Relaxed point defects in PdSi (Pnma)

Each is one defect in a periodic cell, named by the atoms that it adds and removes. Nearby atoms may have rearranged, and its site needn't be the most stable one. Unless it was free, the lattice is the bulk crystal's, which may come from another functional.

Bi in place of one Si atom (BiPd32Si31), relaxed in LDA:
64
Lattice="5.5096 -6.8708 6.0207 -5.5096 -6.8708 6.0207 -5.5096 -6.8708 -6.0207" pbc="T T T"
Si -4.537 -9.468 -2.571
Bi -4.527 -6.012 -2.465
Pd -8.297 -11.197 -1.894
Pd -2.781 -11.154 -1.883
Pd -2.695 -7.882 -1.819
Pd -2.695 -4.142 -1.819
Pd -5.535 -11.164 -1.146
Pd -5.633 -7.937 -1.047
Si -7.234 -12.883 -0.507
Si -1.814 -12.883 -0.49
Si -1.774 -6.012 -0.475
Si -7.343 -9.514 -0.431
Si -1.748 -9.509 -0.41
Si -1.748 -2.515 -0.41
Si -3.717 -11.16 0.452
Si -3.757 -7.749 0.456
Pd -0.031 -12.883 1.047
Pd -5.433 -12.883 1.134
Pd 0.05 -9.446 1.137
Pd 0.02 -6.012 1.141
Pd 0.05 -2.578 1.137
Pd -5.485 -9.514 1.182
Pd -8.118 -12.883 1.755
Pd -2.741 -6.012 1.84
Pd -2.727 -12.883 1.871
Pd -2.73 -9.421 1.88
Si -1.054 -14.657 2.516
Si -1.054 -11.108 2.516
Si -0.973 -7.718 2.544
Si -0.973 -4.306 2.544
Si -6.454 -14.58 2.578
Si -6.454 -11.186 2.578
Si -4.551 -6.012 3.434
Si -4.534 -16.317 3.476
Si -4.515 -12.883 3.476
Si -4.534 -9.449 3.476
Si 0.973 -9.427 3.45
Si 0.98 -6.012 3.462
Pd -2.788 -7.698 4.127
Pd 2.728 -7.741 4.138
Pd -2.797 -14.608 4.162
Pd -2.797 -11.157 4.162
Pd -5.537 -18.035 4.857
Pd -5.509 -14.587 4.892
Pd -5.509 -11.178 4.892
Pd -5.537 -7.731 4.857
Pd -0.025 -7.731 4.874
Pd -0.123 -10.957 4.974
Si -1.789 -12.883 5.574
Si -1.833 -9.381 5.59
Si -3.738 -18.056 6.45
Si -3.738 -7.709 6.45
Si -3.724 -14.594 6.493
Si -3.724 -11.172 6.493
Si 1.752 -11.145 6.477
Si 1.793 -7.735 6.472
Pd 0.018 -12.883 7.136
Pd 0.025 -9.381 7.203
Pd -2.725 -16.329 7.882
Pd -2.722 -12.883 7.898
Pd 2.78 -9.473 7.901
Pd -2.725 -9.436 7.882
Si -0.972 -14.611 8.557
Si -0.972 -11.155 8.557
